Relaxed point defects in GeGa2Se2Si (R3m)

Each is one defect in a periodic cell, named by the atoms that it adds and removes. Nearby atoms may have rearranged, and its site needn't be the most stable one. Unless it was free, the lattice is the bulk crystal's, which may come from another functional.

Ga in place of one Se atom (Ga17Ge8Se15Si8, charge -2, atomic moments summing to 0.5 μB), relaxed in r2SCAN+rVV10:
48
Lattice="1.9156 -9.9536 0 -9.5778 -3.3179 0 0 -4.4238 -11.1305" pbc="T T T"
Se -3.848 -15.463 -9.526
Se -7.679 -15.442 -9.51
Se -5.774 -12.147 -9.491
Se -1.932 -12.138 -9.499
Se -7.673 -8.832 -9.491
Se -3.83 -8.848 -9.509
Se -0.006 -8.839 -9.49
Se -1.911 -5.524 -9.532
Ga -3.848 -13.261 -8.387
Ga -0.003 -13.267 -8.397
Ga -5.748 -9.937 -8.364
Ga -7.675 -6.609 -8.394
Ga -3.83 -6.628 -8.404
Ga -7.677 -13.247 -8.323
Ga -1.912 -9.929 -8.336
Ga -0.002 -6.638 -8.344
Si -3.852 -13.271 -6
Si -5.773 -9.965 -5.986
Si -0.017 -6.668 -5.956
Si -7.692 -6.632 -6.006
Si -3.821 -6.65 -6.018
Si -1.926 -3.303 -6.007
Si -7.707 -13.258 -5.931
Si -1.901 -9.95 -5.944
Ge -5.769 -14.378 -5.159
Ge -3.837 -11.058 -5.163
Ge -5.759 -7.736 -5.205
Ge -3.841 -4.434 -5.202
Ge -0.022 -4.441 -5.172
Ge -7.667 -11.051 -5.067
Ge -0.012 -11.09 -5.053
Ge -1.944 -7.744 -5.074
Ga -5.784 -7.774 -2.778
Ga -3.849 -4.442 -2.774
Ga -3.833 -11.092 -2.725
Ga -7.677 -4.451 -2.718
Ga -0.002 -4.473 -2.732
Ga -7.79 -11.151 -2.573
Ga -0.015 -10.989 -2.551
Ga -1.829 -7.828 -2.582
Se -3.931 -8.878 -1.653
Se -5.738 -5.574 -1.667
Se -5.686 -12.216 -1.627
Se -7.641 -8.825 -1.638
Se -1.965 -5.485 -1.645
Se -3.88 -2.307 -1.634
Se 0.046 -2.31 -1.626
Ga -0.016 -8.892 -1.41

Ge in place of one Ga atom (Ga15Ge9Se16Si8, charge -1), relaxed in r2SCAN+rVV10:
48
Lattice="1.9156 -9.9536 0 -9.5778 -3.3179 0 0 -4.4238 -11.1305" pbc="T T T"
Se -7.648 -15.474 -9.506
Se -3.825 -15.469 -9.51
Se -5.75 -12.141 -9.501
Se -1.938 -12.132 -9.541
Se -7.661 -8.83 -9.49
Se -3.839 -8.823 -9.486
Se 0.003 -8.841 -9.516
Se -1.912 -5.522 -9.501
Ga -7.657 -13.266 -8.382
Ga -3.828 -13.257 -8.387
Ga -0.019 -13.238 -8.422
Ga -5.745 -9.941 -8.36
Ga -1.906 -9.937 -8.382
Ga -7.649 -6.622 -8.365
Ga -3.827 -6.612 -8.362
Ga 0.01 -6.636 -8.376
Si -7.66 -13.279 -5.987
Si -3.825 -13.274 -5.993
Si -5.747 -9.958 -5.973
Si -1.91 -9.958 -5.989
Si 0.017 -6.667 -5.993
Si -7.631 -6.64 -5.983
Si -3.828 -6.641 -5.974
Si -1.913 -3.322 -6.043
Ge -5.74 -14.385 -5.161
Ge -3.823 -11.068 -5.155
Ge -1.906 -7.747 -5.153
Ge 0.039 -4.455 -5.216
Ge -7.65 -11.081 -5.131
Ge 0.004 -11.073 -5.146
Ge -5.729 -7.753 -5.124
Ge -3.822 -4.427 -5.148
Ge -1.131 -3.82 -3.14
Ga -3.855 -11.075 -2.718
Ga -7.66 -10.984 -2.689
Ga -0.028 -11.039 -2.684
Ga -5.821 -7.813 -2.684
Ga -1.931 -7.742 -2.718
Ga -7.673 -4.454 -2.729
Ga -3.867 -4.436 -2.683
Se -5.746 -12.206 -1.63
Se -7.669 -8.861 -1.638
Se -3.821 -8.876 -1.628
Se -0.01 -8.811 -1.615
Se -5.796 -5.574 -1.608
Se -3.875 -2.205 -1.565
Se 0.01 -2.162 -1.575
Se -1.987 -5.617 -1.526

Ge in place of one Ga atom (Ga15Ge9Se16Si8, charge -3), loosely relaxed in r2SCAN+rVV10:
48
Lattice="1.9156 -9.9536 0 -9.5778 -3.3179 0 0 -4.4238 -11.1305" pbc="T T T"
Se -3.814 -15.437 -9.574
Se -5.779 -12.115 -9.557
Se -7.687 -15.441 -9.507
Se -1.942 -12.089 -9.531
Se -7.707 -8.822 -9.531
Se -3.891 -8.77 -9.459
Se -0.048 -8.786 -9.533
Se -1.941 -5.497 -9.5
Ga -7.689 -13.216 -8.41
Ga -3.85 -13.237 -8.425
Ga -0.075 -13.225 -8.39
Ga -5.794 -9.928 -8.389
Ga -1.944 -9.884 -8.371
Ga -7.647 -6.592 -8.435
Ga -3.86 -6.558 -8.327
Ga -0.026 -6.59 -8.346
Si -7.648 -6.599 -6.071
Si -3.823 -13.259 -6.049
Si -7.702 -13.227 -6.017
Si -5.791 -9.93 -6.003
Si -1.938 -9.865 -5.969
Si -0.026 -6.55 -5.958
Si -1.979 -3.298 -6.048
Si -3.874 -6.587 -5.944
Ge -5.764 -14.344 -5.239
Ge -3.851 -11.05 -5.221
Ge -0.036 -11.043 -5.189
Ge 0 -4.298 -5.211
Ge -7.7 -11.027 -5.127
Ge -5.784 -7.732 -5.124
Ge -1.936 -7.652 -5.07
Ge -3.862 -4.386 -5.092
Ga -3.856 -11.196 -2.794
Ga -7.676 -4.574 -2.815
Ge -0.426 -4.495 -2.751
Ga -2.936 -4.257 -2.794
Ga -7.624 -11.016 -2.673
Ga -0.021 -11.022 -2.745
Ga -5.812 -7.775 -2.656
Ga -1.998 -7.68 -2.585
Se -5.74 -12.316 -1.707
Se -3.855 -9.037 -1.717
Se -5.83 -5.566 -1.742
Se -0.048 -2.196 -1.703
Se 0.013 -8.811 -1.637
Se -3.814 -2.186 -1.645
Se -7.456 -8.993 -1.432
Se -2.687 -5.991 -1.072

Ge in place of one Ga atom (Ga15Ge9Se16Si8, charge -5), loosely relaxed in r2SCAN+rVV10:
48
Lattice="1.9156 -9.9536 0 -9.5778 -3.3179 0 0 -4.4238 -11.1305" pbc="T T T"
Se -1.882 -6.424 -10.142
Se -7.287 -15.33 -9.672
Se -2.144 -11.983 -9.69
Se -7.668 -8.765 -9.46
Se -3.7 -15.36 -9.448
Se -5.881 -12.111 -9.351
Se -0.001 -8.916 -9.347
Se -3.989 -8.731 -9.265
Ga -3.809 -13.126 -8.459
Ga -2.005 -9.92 -8.479
Ga -7.758 -13.391 -8.359
Ga -7.563 -6.549 -8.416
Ga -0.368 -5.697 -8.383
Ga -5.796 -9.911 -8.311
Ga -3.386 -5.738 -8.345
Ge 0.028 -13.699 -8.133
Si -3.836 -6.608 -6.113
Si -0.001 -6.614 -6.139
Si -3.784 -13.267 -6.036
Si -1.915 -9.958 -6.043
Si -7.662 -6.657 -6.002
Si -7.668 -13.317 -5.949
Si -5.818 -9.964 -5.928
Si -1.898 -3.374 -5.782
Ge -5.691 -14.39 -5.178
Ge -3.843 -11.054 -5.19
Ge -5.724 -7.733 -5.159
Ge -1.913 -7.711 -5.248
Ge -7.738 -11.081 -5.137
Ge -0.021 -11.072 -5.101
Ge -3.845 -4.471 -5.072
Ge 0.058 -4.489 -5.067
Ga -3.846 -11.144 -2.775
Ga -1.902 -7.74 -2.8
Ga -7.592 -4.518 -2.75
Ga -7.662 -11.138 -2.699
Ga -0.005 -11.088 -2.682
Ga -5.798 -7.826 -2.717
Ga -3.919 -4.498 -2.677
Ga 0.076 -4.518 -2.676
Se -3.819 -8.911 -1.665
Se -5.706 -12.271 -1.585
Se -0.036 -8.865 -1.553
Se -1.927 -5.545 -1.6
Se -3.866 -2.259 -1.592
Se 0.056 -2.256 -1.621
Se -7.638 -8.954 -1.469
Se -5.782 -5.652 -1.475

Ge in place of one Ga atom (Ga15Ge9Se16Si8, charge -2, atomic moments summing to 0.5 μB), loosely relaxed in r2SCAN+rVV10:
48
Lattice="1.9156 -9.9536 0 -9.5778 -3.3179 0 0 -4.4238 -11.1305" pbc="T T T"
Se -3.797 -15.442 -9.569
Se -7.666 -15.44 -9.53
Se -5.755 -12.133 -9.545
Se -1.901 -12.121 -9.477
Se -7.673 -8.829 -9.514
Se -3.855 -8.792 -9.474
Se -0.029 -8.8 -9.527
Se -1.915 -5.496 -9.504
Ga -3.827 -13.251 -8.408
Ga -7.675 -13.228 -8.412
Ga -0.002 -13.237 -8.372
Ga -5.759 -9.939 -8.385
Ga -1.92 -9.899 -8.362
Ga -7.634 -6.59 -8.438
Ga -3.833 -6.577 -8.358
Ga -0.005 -6.602 -8.356
Si -7.629 -6.61 -6.066
Si -3.804 -13.269 -6.025
Si -7.675 -13.247 -6.019
Si -5.757 -9.94 -5.998
Si -1.909 -9.898 -5.966
Si -3.83 -6.611 -5.973
Si -0.001 -6.577 -5.968
Si -1.901 -3.315 -6.01
Ge -5.744 -14.358 -5.225
Ge -3.825 -11.059 -5.2
Ge -0.002 -11.057 -5.169
Ge -7.673 -11.047 -5.157
Ge -5.747 -7.728 -5.157
Ge 0.062 -4.355 -5.166
Ge -1.909 -7.685 -5.093
Ge -3.81 -4.406 -5.134
Ga -3.88 -11.153 -2.772
Ga -7.674 -4.473 -2.802
Ga -7.693 -11.001 -2.715
Ga -0.021 -11.032 -2.728
Ga -5.839 -7.75 -2.707
Ga -3.435 -4.419 -2.698
Ge -0.641 -4.325 -2.742
Ga -2.034 -7.745 -2.628
Se -5.781 -12.226 -1.676
Se -3.926 -9 -1.674
Se -5.771 -5.504 -1.748
Se -7.724 -8.839 -1.65
Se -0.032 -8.825 -1.633
Se -3.837 -2.195 -1.622
Se -0.002 -2.119 -1.646
Se -2.486 -5.996 -1.089

Ge in place of one Ga atom (Ga15Ge9Se16Si8, charge -4, atomic moments summing to 0.5 μB), loosely relaxed in r2SCAN+rVV10:
48
Lattice="1.9156 -9.9536 0 -9.5778 -3.3179 0 0 -4.4238 -11.1305" pbc="T T T"
Se -1.925 -6.425 -10.204
Se -7.528 -15.416 -9.504
Se -3.778 -15.356 -9.483
Se -1.923 -12.083 -9.494
Se -7.645 -8.749 -9.464
Se -5.827 -12.145 -9.381
Se 0.043 -8.866 -9.326
Se -3.946 -8.828 -9.33
Ga -0.302 -5.95 -8.45
Ga -3.773 -13.151 -8.423
Ga -1.95 -9.92 -8.433
Ga -7.614 -6.534 -8.403
Ga -3.498 -5.936 -8.419
Ga -7.712 -13.351 -8.337
Ga -5.779 -9.94 -8.34
Ge -1.909 -3.987 -8.134
Si -3.827 -6.61 -6.091
Si -0.016 -6.607 -6.092
Si -3.795 -13.252 -6.014
Si -5.817 -9.947 -5.959
Si -1.923 -9.92 -6.019
Si -7.662 -6.624 -5.99
Si -7.644 -13.269 -5.943
Si -1.916 -3.312 -5.856
Ge -5.698 -14.363 -5.153
Ge -3.852 -11.031 -5.197
Ge -5.73 -7.722 -5.171
Ge -1.921 -7.702 -5.191
Ge -7.726 -11.05 -5.119
Ge -0.012 -11.026 -5.134
Ge -3.834 -4.45 -5.104
Ge 0.022 -4.445 -5.109
Ga -3.864 -11.086 -2.782
Ga -1.907 -7.724 -2.758
Ga -7.678 -11.1 -2.685
Ga -0.006 -11.057 -2.714
Ga -5.778 -7.796 -2.731
Ga -7.601 -4.467 -2.736
Ga -3.889 -4.49 -2.7
Ga 0.066 -4.488 -2.705
Se -3.885 -2.237 -1.659
Se 0.05 -2.234 -1.655
Se -5.72 -12.216 -1.584
Se -3.825 -8.879 -1.631
Se -1.911 -5.522 -1.582
Se -7.635 -8.91 -1.495
Se -0.026 -8.859 -1.544
Se -5.765 -5.612 -1.514

Ge in place of one Si atom (Ga16Ge9Se16Si7, charge -2), loosely relaxed in r2SCAN+rVV10:
48
Lattice="1.9156 -9.9536 0 -9.5778 -3.3179 0 0 -4.4238 -11.1305" pbc="T T T"
Se -7.597 -15.423 -9.54
Se -3.789 -15.445 -9.498
Se -5.748 -12.101 -9.531
Se -1.918 -12.136 -9.508
Se 0.006 -8.861 -9.499
Se -7.671 -8.812 -9.462
Se -3.858 -8.815 -9.524
Se -1.904 -5.527 -9.502
Ga -7.615 -13.285 -8.418
Ga -3.808 -13.202 -8.426
Ga -1.944 -9.971 -8.428
Ga -5.744 -9.921 -8.377
Ga -3.766 -6.608 -8.407
Ga -0.044 -6.638 -8.415
Ga -7.659 -6.55 -8.415
Ga 0.055 -13.22 -7.846
Si -7.643 -13.275 -6.017
Si -3.869 -13.257 -6.032
Si -5.753 -9.955 -5.979
Si -1.944 -9.928 -6.029
Si -3.825 -6.659 -6.011
Si 0.006 -6.668 -6.026
Si -7.637 -6.627 -6.03
Ge -5.75 -14.39 -5.15
Ge -7.662 -11.079 -5.158
Ge -3.828 -11.063 -5.161
Ge -0.014 -10.977 -5.19
Ge -5.742 -7.742 -5.16
Ge -3.937 -4.473 -5.172
Ge 0.087 -4.479 -5.203
Ge -1.909 -7.735 -5.138
Ge -1.924 -3.334 -4.595
Ga -7.694 -11.07 -2.707
Ga -3.831 -11.091 -2.724
Ga -0.021 -11.069 -2.72
Ga -5.786 -7.756 -2.71
Ga -1.898 -7.767 -2.69
Ga -7.662 -4.477 -2.707
Ga -3.846 -4.441 -2.712
Ga -0.028 -4.441 -2.727
Se -5.749 -12.202 -1.631
Se -3.839 -8.875 -1.627
Se -3.876 -2.211 -1.551
Se 0.018 -2.207 -1.566
Se -7.627 -8.899 -1.549
Se 0.005 -8.814 -1.523
Se -5.799 -5.59 -1.533
Se -1.936 -5.599 -1.547

Ge in place of one Se atom (Ga16Ge9Se15Si8, charge -2), relaxed in r2SCAN+rVV10:
48
Lattice="1.9156 -9.9536 0 -9.5778 -3.3179 0 0 -4.4238 -11.1305" pbc="T T T"
Se -3.832 -15.453 -9.5
Se -7.659 -15.438 -9.506
Se -5.762 -12.133 -9.503
Se -1.935 -12.128 -9.496
Se -7.672 -8.823 -9.488
Se -3.829 -8.833 -9.512
Se -0.003 -8.831 -9.498
Se -1.916 -5.516 -9.544
Ga 0.002 -13.258 -8.411
Ga -3.842 -13.24 -8.377
Ga -5.746 -9.927 -8.367
Ga -1.914 -9.925 -8.351
Ga -7.663 -6.602 -8.381
Ga -3.81 -6.623 -8.388
Ga -0.013 -6.626 -8.358
Ga -7.661 -13.242 -8.344
Si -7.699 -13.251 -5.959
Si -3.85 -13.264 -5.995
Si -5.773 -9.962 -5.985
Si -1.907 -9.933 -5.967
Si -0.016 -6.655 -5.97
Si -7.683 -6.628 -5.999
Si -3.81 -6.649 -5.995
Si -1.921 -3.301 -6.02
Ge -5.768 -14.37 -5.163
Ge -3.834 -11.049 -5.167
Ge -5.753 -7.736 -5.196
Ge -3.835 -4.426 -5.2
Ge -0.018 -4.432 -5.171
Ge -0.013 -11.077 -5.101
Ge -7.675 -11.048 -5.083
Ge -1.925 -7.739 -5.068
Ga -5.767 -7.775 -2.767
Ga -3.836 -4.43 -2.77
Ga -3.846 -11.084 -2.73
Ga -7.679 -4.431 -2.725
Ga -0.012 -4.434 -2.732
Ga -7.891 -11.189 -2.608
Ga -0.018 -10.866 -2.631
Ga -1.735 -7.877 -2.601
Se -3.883 -8.87 -1.662
Se -7.657 -8.839 -1.664
Se -5.743 -5.56 -1.668
Se -1.947 -5.512 -1.662
Se -3.852 -2.262 -1.669
Se -5.731 -12.189 -1.65
Se 0.018 -2.251 -1.65
Ge -0.01 -8.902 -1.204

Ge in place of one Se atom (Ga16Ge9Se15Si8, charge -1, atomic moments summing to 0.5 μB), relaxed in r2SCAN+rVV10:
48
Lattice="1.9156 -9.9536 0 -9.5778 -3.3179 0 0 -4.4238 -11.1305" pbc="T T T"
Se -3.845 -15.454 -9.515
Se -7.679 -15.443 -9.499
Se -5.769 -12.144 -9.489
Se -1.919 -12.136 -9.499
Se -7.668 -8.823 -9.491
Se -3.832 -8.837 -9.491
Se -0.008 -8.829 -9.489
Se -1.907 -5.506 -9.493
Ga -3.839 -13.25 -8.383
Ga -0.001 -13.246 -8.37
Ga -5.749 -9.935 -8.363
Ga -7.671 -6.606 -8.385
Ga -3.835 -6.615 -8.395
Ga -7.676 -13.243 -8.338
Ga -1.909 -9.93 -8.346
Ga 0.009 -6.626 -8.349
Si -3.846 -13.264 -5.996
Si -5.762 -9.954 -5.981
Si -1.91 -9.945 -5.952
Si -0.011 -6.65 -5.961
Si -7.68 -6.627 -5.997
Si -3.833 -6.634 -6.01
Si -1.923 -3.301 -5.981
Si -7.692 -13.259 -5.944
Ge -5.76 -14.373 -5.16
Ge -3.836 -11.055 -5.158
Ge -5.754 -7.733 -5.188
Ge -3.842 -4.424 -5.187
Ge -0.011 -4.43 -5.166
Ge -7.663 -11.05 -5.101
Ge -0.011 -11.067 -5.086
Ge -1.94 -7.734 -5.113
Ga -5.772 -7.754 -2.763
Ga -3.852 -4.44 -2.762
Ga -3.837 -11.074 -2.725
Ga -0.002 -4.46 -2.732
Ga -7.676 -4.44 -2.724
Ga -7.707 -11.092 -2.63
Ga -0.013 -11.049 -2.606
Ga -1.896 -7.786 -2.643
Se -5.701 -12.199 -1.616
Se -3.908 -8.864 -1.631
Ge -0.007 -8.867 -1.601
Se -7.642 -8.823 -1.623
Se -5.746 -5.556 -1.643
Se -1.954 -5.5 -1.637
Se -3.872 -2.284 -1.624
Se 0.032 -2.285 -1.616

Si in place of one Ga atom (Ga15Ge8Se16Si9, charge -1), relaxed in r2SCAN+rVV10:
48
Lattice="1.9156 -9.9536 0 -9.5778 -3.3179 0 0 -4.4238 -11.1305" pbc="T T T"
Se -3.87 -15.524 -9.571
Se -5.686 -12.152 -9.464
Se -1.821 -12.108 -9.536
Se -7.653 -8.82 -9.477
Se -3.817 -8.844 -9.485
Se 0.028 -8.798 -9.476
Se -1.88 -5.493 -9.508
Se -7.687 -15.454 -9.426
Ga -3.694 -13.375 -8.371
Ga -7.589 -13.306 -8.413
Ga -5.719 -9.956 -8.39
Ga -1.879 -9.909 -8.388
Ga -7.736 -6.567 -8.41
Ga 0.037 -6.603 -8.366
Ga -3.857 -6.545 -8.391
Si -1.045 -13.847 -8.062
Si -3.809 -13.288 -5.97
Si -7.637 -13.248 -6.014
Si -5.736 -9.939 -5.993
Si -1.916 -9.943 -5.998
Si -7.648 -6.627 -6.012
Si -3.832 -6.596 -5.987
Si 0.005 -6.628 -5.979
Si -1.941 -3.326 -6.02
Ge -5.741 -14.378 -5.153
Ge -3.825 -11.066 -5.167
Ge 0.018 -11.055 -5.217
Ge -7.648 -11.049 -5.156
Ge -5.738 -7.729 -5.155
Ge -1.921 -7.731 -5.167
Ge 0.002 -4.408 -5.187
Ge -3.82 -4.417 -5.049
Ga -0.004 -11.084 -2.777
Ga -7.665 -11.063 -2.727
Ga -3.834 -11.077 -2.733
Ga -5.757 -7.747 -2.722
Ga -1.919 -7.749 -2.732
Ga -7.667 -4.435 -2.722
Ga -0.013 -4.425 -2.742
Ga -3.841 -4.454 -2.636
Se -5.748 -12.176 -1.606
Se -7.67 -8.855 -1.604
Se -3.826 -8.865 -1.611
Se 0.004 -8.878 -1.634
Se -5.773 -5.559 -1.555
Se -1.896 -5.559 -1.568
Se -3.82 -2.206 -1.592
Se -0.015 -2.221 -1.607

Si in place of one Ga atom (Ga15Ge8Se16Si9, charge -3), loosely relaxed in r2SCAN+rVV10:
48
Lattice="1.9156 -9.9536 0 -9.5778 -3.3179 0 0 -4.4238 -11.1305" pbc="T T T"
Se -1.939 -6.346 -10.078
Se -7.524 -15.384 -9.565
Se -3.782 -15.416 -9.476
Se -3.835 -8.979 -9.451
Se -7.631 -8.798 -9.464
Se -5.754 -12.159 -9.407
Se 0.086 -8.912 -9.389
Se -1.737 -12.216 -9.331
Ga -0.143 -6.479 -8.531
Ga -7.62 -13.356 -8.354
Ga -3.76 -13.238 -8.374
Ga -5.685 -9.954 -8.371
Ga -1.914 -9.934 -8.373
Ga -7.653 -6.556 -8.423
Ga -3.479 -5.716 -8.295
Si -0.131 -13.696 -8.18
Si -3.831 -6.593 -6.051
Si -0.071 -6.576 -6.097
Si -7.666 -13.261 -5.96
Si -3.8 -13.268 -5.973
Si -5.792 -9.933 -5.992
Si -1.916 -9.921 -5.974
Si -7.691 -6.61 -6.019
Si -2.038 -3.239 -5.916
Ge -7.734 -11.02 -5.198
Ge -3.852 -11.037 -5.183
Ge -5.751 -7.705 -5.199
Ge -1.942 -7.702 -5.163
Ge -0.065 -4.378 -5.204
Ge -5.729 -14.359 -5.15
Ge -0.013 -11.006 -5.074
Ge -3.852 -4.445 -5.024
Ga -7.725 -11.072 -2.753
Ga -3.845 -11.075 -2.766
Ga -5.773 -7.739 -2.761
Ga -0.001 -4.457 -2.774
Ga -0.007 -11.036 -2.658
Ga -1.903 -7.721 -2.732
Ga -7.643 -4.469 -2.735
Ga -3.886 -4.498 -2.621
Se -5.769 -12.182 -1.652
Se -7.667 -8.873 -1.609
Se -3.837 -8.85 -1.641
Se 0.028 -2.25 -1.633
Se -3.881 -2.221 -1.608
Se -0.014 -8.828 -1.523
Se -5.809 -5.597 -1.494
Se -1.891 -5.537 -1.543

Si in place of one Ga atom (Ga15Ge8Se16Si9, charge -2, atomic moments summing to 0.5 μB), loosely relaxed in r2SCAN+rVV10:
48
Lattice="1.9156 -9.9536 0 -9.5778 -3.3179 0 0 -4.4238 -11.1305" pbc="T T T"
Se -1.842 -6.185 -10.014
Se -3.819 -15.435 -9.483
Se -7.623 -8.851 -9.467
Se -3.869 -8.939 -9.483
Se -7.758 -15.595 -9.358
Se -5.808 -12.218 -9.448
Se -1.879 -12.138 -9.381
Se 0.06 -8.966 -9.431
Ga -0.064 -6.651 -8.518
Ga -3.846 -13.262 -8.37
Ga -5.681 -9.99 -8.4
Ga -1.982 -9.877 -8.366
Ga -7.648 -6.632 -8.393
Ga -7.667 -13.406 -8.339
Ga -3.485 -5.717 -8.306
Si -0.371 -13.529 -8.182
Si -3.795 -6.57 -6.056
Si -0.035 -6.608 -6.09
Si -7.656 -13.256 -5.957
Si -3.799 -13.256 -5.97
Si -5.756 -9.944 -6.013
Si -1.918 -9.919 -5.97
Si -7.655 -6.616 -6
Si -1.997 -3.214 -5.907
Ge -5.722 -14.357 -5.153
Ge -7.691 -11.02 -5.195
Ge -3.84 -11.037 -5.155
Ge -5.708 -7.713 -5.222
Ge -1.923 -7.701 -5.165
Ge -0.035 -4.396 -5.232
Ge -0.004 -10.981 -5.069
Ge -3.836 -4.421 -5.041
Ga -7.689 -11.068 -2.759
Ga -5.72 -7.736 -2.781
Ga 0.005 -4.445 -2.794
Ga -3.831 -11.059 -2.733
Ga -0.002 -11.037 -2.653
Ga -1.878 -7.722 -2.733
Ga -7.626 -4.448 -2.737
Ga -3.843 -4.445 -2.633
Se -7.642 -8.853 -1.652
Se -5.757 -12.175 -1.632
Se -3.808 -8.835 -1.623
Se -1.872 -5.526 -1.569
Se -3.86 -2.204 -1.572
Se 0.046 -2.248 -1.649
Se 0.014 -8.821 -1.539
Se -5.762 -5.576 -1.546

Si in place of one Se atom (Ga16Ge8Se15Si9, charge -2), relaxed in r2SCAN+rVV10:
48
Lattice="1.9156 -9.9536 0 -9.5778 -3.3179 0 0 -4.4238 -11.1305" pbc="T T T"
Se -3.83 -15.45 -9.495
Se -7.658 -15.431 -9.499
Se -5.765 -12.131 -9.498
Se -1.935 -12.12 -9.492
Se -7.672 -8.822 -9.485
Se -3.827 -8.83 -9.504
Se -0.004 -8.829 -9.497
Se -1.915 -5.512 -9.547
Ga 0.001 -13.254 -8.413
Ga -3.84 -13.236 -8.376
Ga -5.746 -9.925 -8.363
Ga -7.664 -6.6 -8.38
Ga -3.805 -6.617 -8.384
Ga -0.016 -6.623 -8.357
Ga -7.664 -13.238 -8.338
Ga -1.912 -9.921 -8.343
Si -3.849 -13.263 -5.995
Si -7.698 -13.245 -5.953
Si -5.774 -9.958 -5.981
Si -1.907 -9.932 -5.96
Si -0.016 -6.65 -5.969
Si -7.682 -6.625 -5.998
Si -3.81 -6.645 -5.992
Si -1.92 -3.298 -6.021
Ge -5.767 -14.368 -5.162
Ge -3.836 -11.048 -5.167
Ge -5.752 -7.731 -5.194
Ge -3.834 -4.422 -5.199
Ge -0.017 -4.427 -5.172
Ge -0.012 -11.076 -5.099
Ge -7.676 -11.041 -5.08
Ge -1.924 -7.736 -5.067
Ga -5.768 -7.77 -2.767
Ga -3.826 -4.427 -2.769
Ga -3.847 -11.078 -2.73
Ga -7.683 -4.429 -2.726
Ga -0.009 -4.425 -2.733
Ga -7.897 -11.193 -2.609
Ga -0.019 -10.854 -2.632
Ga -1.729 -7.88 -2.603
Se -5.734 -12.186 -1.651
Se -3.881 -8.864 -1.662
Se -7.66 -8.844 -1.665
Se -5.74 -5.551 -1.671
Se -1.936 -5.514 -1.66
Se -3.85 -2.255 -1.668
Se 0.01 -2.242 -1.648
Si -0.012 -8.897 -1.288

Si in place of one Se atom (Ga16Ge8Se15Si9, charge -1, atomic moments summing to 0.4 μB), relaxed in r2SCAN+rVV10:
48
Lattice="1.9156 -9.9536 0 -9.5778 -3.3179 0 0 -4.4238 -11.1305" pbc="T T T"
Se -7.677 -15.441 -9.501
Se -3.844 -15.449 -9.513
Se -5.77 -12.139 -9.488
Se -1.92 -12.135 -9.499
Se -7.669 -8.821 -9.49
Se -3.831 -8.833 -9.489
Se -0.007 -8.824 -9.49
Se -1.909 -5.502 -9.49
Ga -3.841 -13.244 -8.381
Ga 0 -13.241 -8.369
Ga -5.748 -9.931 -8.362
Ga -7.669 -6.603 -8.385
Ga -3.837 -6.611 -8.391
Ga -7.676 -13.242 -8.339
Ga -1.907 -9.929 -8.346
Ga 0.008 -6.623 -8.348
Si -3.845 -13.26 -5.993
Si -5.763 -9.952 -5.98
Si -1.908 -9.942 -5.953
Si -7.678 -6.623 -5.997
Si -3.831 -6.632 -6.007
Si -0.011 -6.647 -5.96
Si -1.923 -3.298 -5.981
Si -7.692 -13.256 -5.944
Ge -5.76 -14.369 -5.159
Ge -3.836 -11.05 -5.157
Ge -5.754 -7.731 -5.187
Ge -3.841 -4.421 -5.183
Ge -0.01 -4.425 -5.165
Ge -0.01 -11.066 -5.083
Ge -7.663 -11.048 -5.098
Ge -1.939 -7.732 -5.11
Ga -5.768 -7.754 -2.761
Ga -3.85 -4.435 -2.757
Ga -3.84 -11.071 -2.723
Ga -7.676 -4.433 -2.723
Ga -0.006 -4.45 -2.73
Ga -7.721 -11.097 -2.631
Ga -0.012 -11.025 -2.609
Ga -1.879 -7.787 -2.643
Si -0.007 -8.863 -1.664
Se -5.71 -12.191 -1.614
Se -3.896 -8.86 -1.631
Se -7.646 -8.824 -1.626
Se -5.747 -5.554 -1.643
Se -1.952 -5.502 -1.634
Se -3.867 -2.271 -1.624
Se 0.029 -2.272 -1.616

Se in place of one Ga atom (Ga15Ge8Se17Si8, charge +1), relaxed in r2SCAN+rVV10:
48
Lattice="1.9156 -9.9536 0 -9.5778 -3.3179 0 0 -4.4238 -11.1305" pbc="T T T"
Se -3.773 -15.457 -9.503
Se -7.424 -15.304 -9.484
Se -5.743 -12.113 -9.524
Se -2.074 -12.059 -9.478
Se -3.861 -8.864 -9.528
Se 0.02 -8.896 -9.496
Se -7.674 -8.831 -9.485
Se -1.944 -5.814 -9.543
Se 0.021 -13.24 -8.551
Ga -5.745 -9.939 -8.361
Ga -3.859 -6.704 -8.351
Ga 0.036 -6.704 -8.368
Ga -7.551 -6.633 -8.351
Ga -3.918 -13.277 -8.34
Ga -7.612 -13.174 -8.327
Ga -1.943 -9.856 -8.339
Si -3.865 -13.254 -5.963
Si -7.647 -13.239 -5.956
Si -5.756 -9.944 -5.968
Si -1.945 -9.93 -5.964
Si -3.845 -6.655 -5.975
Si 0.003 -6.662 -5.983
Si -7.628 -6.624 -5.97
Si -1.928 -3.297 -6.048
Ge -0.005 -11.034 -5.204
Ge -3.847 -4.425 -5.218
Ge 0.006 -4.425 -5.242
Ge -5.756 -14.379 -5.121
Ge -7.657 -11.043 -5.108
Ge -3.845 -11.049 -5.131
Ge -5.744 -7.751 -5.109
Ge -1.92 -7.729 -5.129
Ga -3.814 -4.421 -2.76
Ga -0.034 -4.413 -2.777
Ga -7.668 -11.063 -2.685
Ga -3.844 -11.067 -2.696
Ga -0.005 -11.094 -2.747
Ga -5.749 -7.759 -2.687
Ga -1.923 -7.76 -2.702
Ga -7.667 -4.426 -2.695
Se -5.75 -12.174 -1.571
Se -3.829 -8.862 -1.571
Se -0.004 -8.891 -1.607
Se -7.704 -8.832 -1.625
Se -5.721 -5.526 -1.628
Se -1.91 -5.532 -1.63
Se -3.821 -2.235 -1.621
Se -0.009 -2.236 -1.618
